Relaxed structures: amorphous Si76Mg24 oxynitride with 32% N

A learned potential made each cell by melting and quenching, and set its density. DFT then relaxed only the atoms.

A cell of the glass (Mg8N16O34Si25), relaxed in r2SCAN:
83
Lattice="10.1204 0 0 0 10.1204 0 0 0 10.1204" pbc="T T T"
Mg 5.6 3.512 0.093
Mg 9.3 3.313 0.386
Si 0.431 8.197 0.499
O 5.964 5.647 0.745
O 4.202 7.514 0.818
O 6.663 9.991 0.902
Si 2.602 2.509 1.004
O 1.52 3.883 0.963
O 9.395 9.044 1.443
O 1.67 7.889 1.514
N 4.106 3.01 1.566
O 1.616 1.504 1.941
O 7.713 7.211 1.902
Si 3.073 7.292 1.989
N 9.182 2.508 2.188
Si 6.714 5.954 2.246
Si 6.249 0.269 2.45
O 7.426 4.489 2.435
Si 1.526 4.687 2.405
O 2.867 5.693 2.425
O 0.185 5.575 2.591
O 4.691 9.952 2.622
N 6.344 1.957 2.713
Si 8.527 8.4 2.777
Si 7.747 2.924 2.916
Si 0.463 2.123 2.992
Si 4.764 2.76 3.141
O 3.562 7.882 3.421
O 1.44 3.464 3.512
O 5.897 6.364 3.541
N 7.219 9.354 3.47
N 9.633 7.948 3.96
Si 3.949 9.447 3.977
O 3.879 1.85 4.097
O 5.14 4.061 4.06
Si 10.055 6.233 4.103
Mg 4.081 5.742 4.285
N 0.126 1.381 4.54
O 7.948 2.995 4.574
Mg 0.674 9.455 4.8
Mg 6.864 4.905 4.948
O 8.723 5.745 4.919
N 2.605 9.864 4.935
N 1.357 6.019 4.973
Mg 2.279 1.881 5.061
Si 6.752 9.415 5.197
Si 8.765 1.785 5.387
N 5.038 9.464 5.374
O 7.723 0.527 5.656
Mg 9.113 7.558 6.008
O 7.169 8.131 6.223
Si 3.569 9.782 6.34
O 3.38 5.26 6.44
Si 1.725 5.476 6.477
O 0.363 8.851 6.684
N 5.979 5.633 6.794
O 1.228 3.879 6.914
N 8.957 2.372 6.98
O 3.457 1.13 7.115
Si 6.826 6.924 7.384
O 2.977 8.646 7.376
Si 4.602 4.935 7.553
O 8.438 6.615 7.649
Si 0.008 3.295 7.797
N 1.111 6.52 7.766
Si 1.413 8.28 7.78
N 4.662 3.422 8.25
Si 8.534 1.578 8.511
Si 3.989 1.919 8.494
Si 9.754 6.196 8.618
N 7.887 0.037 8.723
O 9.6 4.552 8.76
O 4.206 5.924 8.851
O 6.294 7.475 8.946
O 10.087 2.167 9.048
O 5.124 0.921 9.171
O 1.151 8.887 9.297
O 2.745 1.959 9.583
Si 6.686 0.845 9.652
N 7.429 2.415 9.656
Si 5.122 6.695 9.888
N 9.527 7.045 9.993
Mg 7.936 8.488 9.991

A cell of the glass (Mg8N16O34Si25), relaxed in r2SCAN:
83
Lattice="10.1204 0 0 0 10.1204 0 0 0 10.1204" pbc="T T T"
O 5.051 1.963 0.135
Mg 9.339 5.367 0.229
N 2.521 1.307 0.337
Si 8.449 0.018 0.444
N 7.34 5.922 0.387
O 0.207 7.102 0.526
N 0.056 9.825 0.524
Si 2.008 2.953 0.707
O 5.683 8.014 0.685
Si 4.156 8.568 0.75
Si 1.064 0.871 1.203
O 0.513 2.449 1.236
Si 4.078 1.544 1.393
O 3.097 7.518 1.483
N 4.127 9.939 1.79
O 7.922 0.359 1.949
O 8.735 4.479 1.92
Si 7.234 5.19 1.914
N 3.165 3.135 1.984
O 6.169 3.917 2.165
Mg 0.335 7.996 2.254
O 1.203 0.451 2.786
O 5.248 1.578 2.8
Si 3.006 7.113 3.037
O 3.82 5.683 3.194
N 8.823 8.246 3.303
Si 7.84 9.576 3.322
Si 5.984 2.939 3.441
Si 3.275 4.106 3.419
N 6.937 6.089 3.365
Si 4.765 9.825 3.379
O 1.474 6.906 3.504
O 6.268 9.261 3.587
Mg 9.023 3.849 3.712
N 3.837 8.238 4.009
O 9.451 5.836 4.083
Si 8.194 6.905 4.073
O 4.588 3.501 4.322
Mg 5.287 6.605 4.317
Si 1.167 0.95 4.364
N 7.345 2.722 4.401
N 1.85 4.458 4.365
O 8.351 0.169 4.714
O 4.16 0.353 4.807
O 2.301 2.079 4.815
N 10.068 2.111 4.841
Si 0.79 5.76 4.834
Si 8.396 1.71 5.232
Si 3.1 9.202 5.299
N 1.475 9.694 5.251
Si 1.222 3.286 5.532
O 7.862 7.377 5.717
Mg 3.952 2.113 5.845
N 0.023 4.455 5.994
O 0.857 6.937 6.013
Mg 10.016 8.748 6.103
O 5.381 6.468 6.229
Si 6.86 6.594 6.833
O 3.479 8.832 6.798
O 8.272 1.497 6.857
O 2.233 3.334 6.95
O 7.672 5.214 7.064
Si 9.182 4.686 7.337
O 4.22 1.463 7.707
Si 1.071 6.784 7.702
Mg 4.19 7.305 7.788
N 2.544 6.022 7.934
N 0.525 8.341 8.141
O 6.454 2.757 8.216
Si 2.653 4.38 8.217
Si 7.953 2.205 8.284
O 9.942 5.78 8.3
O 6.462 7.311 8.279
Mg 3.044 10.109 8.337
O 9.005 3.446 8.4
O 4.181 3.927 8.583
Si 4.951 2.496 8.732
O 3.709 8.668 9.352
O 8.135 1.248 9.561
O 1.795 3.995 9.61
Si 9.927 8.35 9.673
Si 6.927 7.41 9.922
N 8.177 8.612 9.856

A cell of the glass (Mg8N16O34Si25), relaxed in r2SCAN:
83
Lattice="10.1204 0 0 0 10.1204 0 0 0 10.1204" pbc="T T T"
O 4.703 4.054 0.205
O 1.985 6.059 0.42
O 6.338 1.888 0.49
N 6.958 9.434 0.539
Si 8.661 9.101 0.728
O 9.825 4.734 0.824
Si 1.91 1.335 0.909
Si 9.436 3.143 0.944
O 5.765 7.244 1.014
O 3.172 2.298 1.102
O 0.674 2.307 1.334
Si 6.334 0.585 1.502
O 9.044 7.672 1.513
Si 3.505 9.261 1.541
O 9.287 0.13 1.614
Si 3.993 3.561 1.554
N 2.076 10.068 1.818
O 4.847 0.044 2.019
Si 2.438 6.326 1.953
N 3.565 7.654 2.245
O 8.432 3.18 2.336
N 3.226 4.826 2.43
Si 5.283 7.352 2.611
O 5.071 3.031 2.712
O 1.03 6.542 2.784
Si 9.642 7.134 2.928
Mg 0.461 0.019 3.033
N 7.06 0.81 3.094
Mg 7.411 4.807 3.221
O 5.613 5.728 3.182
Si 8.071 2.097 3.555
O 8.563 6.242 3.744
Si 4.201 5.032 3.818
N 6.041 8.305 3.775
O 9.847 8.424 3.979
Si 5.301 2.559 4.301
Si 6.2 9.909 4.297
O 9.467 1.847 4.359
O 6.958 3.078 4.398
O 3.589 6.328 4.52
N 5.004 0.998 4.919
N 4.314 3.8 5.025
N 1.176 0.102 5.09
Mg 7.567 7.568 5.244
Si 0.5 8.708 5.475
Si 0.499 1.58 5.638
Mg 3.034 0.707 5.662
O 1.694 7.606 5.661
O 7.016 9.641 5.748
Si 2.96 6.701 5.925
N 1.871 2.568 5.967
Si 3.082 3.67 6.311
O 2.418 5.23 6.491
O 8.827 4.34 6.742
N 6.707 6.147 6.679
O 4.15 7.437 6.73
N 9.534 8.445 6.725
Mg 5.565 0.39 6.985
O 9.747 1.4 6.98
Mg 0.436 5.062 7.201
Si 7.427 4.764 7.289
Mg 8.409 10.095 7.308
O 3.655 0.126 7.462
Si 5.437 6.841 7.558
O 3.926 3.393 7.71
O 6.961 1.085 8.121
Si 0.089 8.066 8.289
N 6.58 3.766 8.409
O 1.637 8.71 8.403
Mg 0.418 2.252 8.545
O 4.717 5.775 8.522
O 5.999 8.085 8.471
N 0.063 6.444 8.643
Si 4.929 4.198 8.743
O 1.098 4.074 8.826
Si 2.845 9.733 8.778
Si 7.231 2.255 9.226
O 9.23 9.005 9.285
O 1.932 0.953 9.394
N 8.813 2.482 9.68
Si 0.705 5.37 9.763
Si 5.655 8.472 10.03
N 3.996 9.138 9.963

A cell of the glass (Mg8N16O34Si25), relaxed in r2SCAN:
83
Lattice="10.1204 0 0 0 10.1204 0 0 0 10.1204" pbc="T T T"
N 9.846 8.214 0
N 1.885 0.274 0.051
Si 8.537 2.33 0.085
N 3.801 4.531 0.409
O 4.153 1.701 0.46
N 0.057 1.908 0.492
Si 4.926 5.731 0.925
O 8.794 5.719 0.869
Mg 2.135 5.712 1.017
O 6.665 8.497 1.114
Mg 8.413 9.377 1.135
O 7.932 3.173 1.326
O 2.351 8.078 1.277
Si 1.048 0.953 1.53
O 6.32 5.159 1.567
Mg 3.609 2.903 1.824
Si 7.887 4.727 1.797
O 0.977 5.082 2.299
O 0.338 9.777 2.305
N 4.047 6.447 2.358
O 1.976 1.695 2.625
Si 3.174 7.943 2.728
O 9.551 7.281 3.116
Mg 6.325 8.304 3.119
Si 0.005 5.652 3.413
O 4.261 9.124 3.433
N 8.563 4.738 3.48
O 4.691 3.906 3.595
Si 0.351 8.558 3.609
O 7.722 9.582 3.57
Si 4.649 5.657 3.808
N 1.918 7.811 3.857
O 6.084 6.369 4.021
Mg 1.276 1.09 4.454
O 6.996 2.868 4.58
Si 8.445 3.584 4.845
Si 5.414 3.079 4.929
N 0.547 5.616 4.97
N 10.07 9.489 4.963
Si 4.199 9.965 5.025
N 3.556 5.974 5.106
Mg 7.773 6.267 5.103
Si 1.901 6.539 5.119
Si 8.281 9.533 5.149
O 9.773 2.599 5.235
N 4.588 1.618 5.432
O 2.646 10.06 5.422
N 7.648 8.077 5.833
O 5.104 9.036 5.94
O 5.275 4.261 6.04
O 7.913 0.583 6.199
O 2.121 2.427 6.179
O 8.164 4.482 6.26
Si 4.414 5.587 6.565
O 1.743 7.247 6.642
Si 0.542 2.529 6.705
Mg 1.255 9.302 6.684
Si 6.278 8.159 6.818
Si 3.581 1.896 6.892
O 5.572 6.653 6.917
O 0.247 3.944 7.413
N 0.407 1.174 7.74
Si 8.88 4.456 7.798
O 4.188 3.038 7.896
N 3.278 5.428 7.887
O 3.455 0.687 8.025
Mg 7.824 0.202 8.072
Si 2.05 6.63 8.179
O 8.781 5.935 8.43
N 6.539 8.76 8.378
O 2.182 8.244 8.713
O 8.361 3.291 8.847
Si 3.337 3.998 8.94
Si 1.065 1.646 9.222
O 2.038 2.976 9.189
N 1.107 5.984 9.416
Si 3.671 0.499 9.694
Si 9.639 6.514 9.774
Si 5.809 8.369 9.834
O 5.197 6.824 9.91
O 7.885 0.882 9.954
O 4.448 9.275 10.032
Si 1.388 8.614 10.115

A cell of the glass (Mg8N16O34Si25), relaxed in r2SCAN:
83
Lattice="10.1204 0 0 0 10.1204 0 0 0 10.1204" pbc="T T T"
O 0.467 5.348 0.236
O 4.045 8.241 0.447
N 8.645 8.622 0.464
Si 0.378 3.73 0.558
O 5.717 6.205 0.583
Si 6.977 5.195 0.702
Si 3.326 4.109 0.813
N 1.927 3.221 0.934
Si 7.691 9.93 0.932
Mg 2.175 1.214 1.08
O 1.101 9.588 1.167
O 6.102 9.753 1.25
O 8.134 6.004 1.433
O 6.618 3.821 1.466
Si 9.766 9.07 1.643
O 9.529 3.494 1.834
Si 4.703 9.136 1.781
N 3.576 0.175 2.226
N 8.725 0.19 2.321
O 4.065 4.236 2.328
O 9.925 7.69 2.608
Si 8.689 6.569 2.831
O 5.095 8.123 2.999
Mg 6.312 3.269 3.298
Si 9.425 3.731 3.46
O 2.771 6.203 3.506
Si 3.891 5.147 3.739
O 7.527 7.359 3.66
N 9.308 5.396 3.848
Si 3.114 0.141 3.851
Si 8.525 0.89 3.875
O 5.456 5.759 3.935
Mg 1.252 7.153 3.856
N 8.205 2.604 3.966
Si 5.965 7.305 4.101
O 1.962 9.061 4.197
O 0.642 3.275 4.268
O 2.378 1.474 4.429
O 7.162 0.165 4.493
N 9.973 0.598 4.848
O 4.414 10.057 4.759
O 5.61 2.638 4.963
Si 0.979 1.964 5.13
O 3.746 4.366 5.169
Si 0.779 9.346 5.369
Si 5.867 9.844 5.372
O 0.142 7.853 5.524
N 5.94 8.095 5.69
Mg 9.191 6.135 5.774
Mg 7.474 2.798 5.956
Si 4.847 3.535 6.088
O 1.685 9.87 6.625
O 5.881 0.536 6.737
N 0.958 2.347 6.834
N 6.159 4.242 6.878
N 8.938 4.419 6.961
O 3.944 2.741 7.236
O 7.526 6.601 7.386
Si 6.286 7.722 7.359
O 7.95 1.603 7.551
Si 0.208 3.711 7.687
Si 7.435 4.91 7.656
Si 1.35 0.895 7.788
O 1.319 4.918 7.984
O 6.989 9.006 8.148
Si 6.719 0.561 8.165
O 5.041 7.185 8.323
N 10.119 0.24 8.562
Si 3.953 2.003 8.669
O 5.397 1.25 8.945
Si 9.04 1.476 8.896
Mg 9.552 8.449 8.855
N 2.643 0.957 8.956
O 1.28 7.47 9
N 9.844 2.979 9.224
O 7.318 4.652 9.309
Si 1.575 5.894 9.292
N 7.665 1.024 9.825
Si 4.495 6.785 9.84
Mg 2.248 9.032 9.763
O 4.306 3.125 9.942
N 3.181 5.658 9.991
Mg 6.34 2.63 10.081

A cell of the glass (Mg8N16O34Si25), relaxed in r2SCAN:
83
Lattice="10.1204 0 0 0 10.1204 0 0 0 10.1204" pbc="T T T"
O 2.885 8.263 0.363
O 6.296 4.466 0.72
O 6.438 0.758 1.043
O 9.891 1.767 0.964
O 4.313 6.228 1.026
O 10.042 8.477 1.303
Si 1.503 1.857 1.37
Si 0.881 4.635 1.447
Si 3.053 7.104 1.53
N 2.137 3.454 1.597
Si 5.474 5.377 1.835
N 1.524 6.239 1.791
O 4.344 2.048 2.003
Si 0.277 7.232 2.347
Mg 8.536 2.464 2.385
Si 5.66 1.178 2.479
O 9.865 4.031 2.504
Si 3.522 3.29 2.621
O 4.523 4.502 2.827
N 6.388 6.333 2.816
O 9.072 6.47 2.792
N 1.63 0.996 2.861
O 3.46 7.822 2.903
Mg 10.079 9.907 2.881
O 5.027 9.954 3.111
Mg 5.42 8.056 3.285
N 6.715 2.048 3.484
O 0.687 8.191 3.612
Mg 3.134 9.591 3.649
O 8.95 0.934 3.83
Si 7.735 6.499 3.755
O 3.011 2.975 4.162
O 7.617 8.082 4.266
Si 1.841 1.833 4.383
Mg 9.975 4.461 4.505
Si 7.604 1.274 4.722
O 1.232 5.804 4.776
Si 1.028 7.352 5.077
O 2.613 0.63 5.246
N 8.059 5.552 5.199
O 5.309 8.065 5.315
N 0.75 2.697 5.389
O 6.902 0.029 5.54
Si 6.811 8.552 5.637
N 2.251 8.271 5.703
O 9.8 7.59 5.93
N 8.213 2.134 6.122
Mg 3.858 7.177 6.104
Mg 6.331 4.684 6.225
Si 1.948 9.752 6.442
O 0.421 0.269 6.498
Si 9.891 1.798 6.491
Mg 2.329 3.596 6.47
O 4.336 5.261 6.542
Si 8.691 6.561 6.491
N 7.444 7.7 7.015
O 2.93 2.113 7.531
O 9.376 5.669 7.68
Si 7.825 2.437 7.824
N 1.95 5.006 7.879
N 6.925 3.851 8.025
Si 3.557 5.398 8.024
N 2.613 9.62 8.033
N 9.583 2.219 8.188
O 3.58 7.081 8.191
Si 0.617 5.67 8.634
Si 3.046 1.067 8.706
O 7.099 1.231 8.663
Si 7.034 7.709 8.694
Si 2.497 8.126 8.896
O 4.46 4.539 9.039
O 6.295 6.314 8.976
N 0.901 7.406 8.982
Si 6.086 4.703 9.217
O 6.159 8.99 9.182
O 9.728 9.884 9.296
O 4.517 0.925 9.385
Si 0.119 1.295 9.465
Si 6.04 0.454 9.598
O 8.384 7.662 9.601
Si 9.819 8.35 9.754
N 1.801 1.303 9.902
O 0.258 4.851 10.053
